Relaxed surfaces of YSb (Fm-3m)

Miller indices refer to the conventional cell with roughly a = 6.2 Å. A slab's termination, or an adsorbate's site, needn't be the most stable one. Unless it was free, the lattice is the bulk crystal's, which may come from another functional.

A (100) slab (5 Sb and 5 Y atoms), relaxed in r2SCAN:
10
Lattice="4.3906 0 0 0 4.3906 0 0 0 27.7186" pbc="T T F"
Sb 2.195 2.195 7.549
Y 0 0 7.773
Y 2.195 2.195 10.729
Sb 0 0 10.778
Y 0 0 13.859
Sb 2.195 2.195 13.859
Sb 0 0 16.941
Y 2.195 2.195 16.99
Y 0 0 19.946
Sb 2.195 2.195 20.17
